Relaxed point defects in RhNi2Y3Sb3 (I-4m2)

Each is one defect in a periodic cell, named by the atoms that it adds and removes. Nearby atoms may have rearranged, and its site needn't be the most stable one. Unless it was free, the lattice is the bulk crystal's, which may come from another functional.

One Y vacancy (Ni12Rh6Sb18Y17), relaxed in r2SCAN:
53
Lattice="4.5215 -9.043 0 -2.2607 2.2607 9.6255 -13.5645 0 0" pbc="T T T"
Rh -9.077 0.007 0.026
Rh -4.489 0.001 0.006
Rh -9.023 -8.725 0.177
Rh -9.06 -6.133 1.043
Y -9.047 -2.367 1.528
Y -4.521 -6.776 1.636
Y 0.003 -6.787 1.632
Sb -2.247 -4.505 1.626
Y -4.544 -2.278 1.631
Y 0.029 -2.217 1.631
Sb -6.802 -0.021 1.641
Sb -11.256 -4.61 1.662
Sb -6.849 -4.622 1.653
Sb -11.292 0.019 1.656
Sb -2.239 0.031 1.676
Ni -6.984 -6.8 3.055
Ni 2.446 -6.788 3.074
Ni -11.26 -2.261 3.206
Ni -6.839 -2.289 3.209
Ni -2.242 -2.239 3.223
Ni -2.254 -6.784 3.267
Sb -9.048 -6.788 4.721
Sb -4.488 -6.781 4.827
Sb -0.01 -6.777 4.834
Y -11.281 -4.525 4.787
Y -6.805 -4.542 4.795
Y -2.249 -4.502 4.801
Sb -4.52 -2.264 4.808
Sb 0.013 -2.257 4.836
Sb -9.047 -2.248 4.794
Y -11.32 0.017 4.774
Y -6.772 -0.025 4.802
Y -2.243 0.014 4.805
Ni -9.05 -4.494 6.384
Ni -4.526 -4.518 6.365
Ni 0.025 -4.515 6.4
Ni -13.581 -0.005 6.385
Ni -9.03 0.022 6.364
Ni -4.503 0.014 6.395
Sb -11.303 0.088 7.893
Y -9.074 -6.762 7.982
Y 0.047 -6.793 8.028
Y -4.518 -6.741 8.004
Sb -11.297 -4.535 7.951
Sb -6.821 -4.495 7.962
Sb -2.209 -4.499 7.973
Y -4.522 -2.261 8.004
Y -9.197 -2.24 8.05
Sb -6.806 -0.004 7.964
Sb -2.221 -0.019 7.986
Y 0.175 -2.254 8.08
Rh -6.86 -2.26 9.606
Rh -2.181 -2.231 9.611
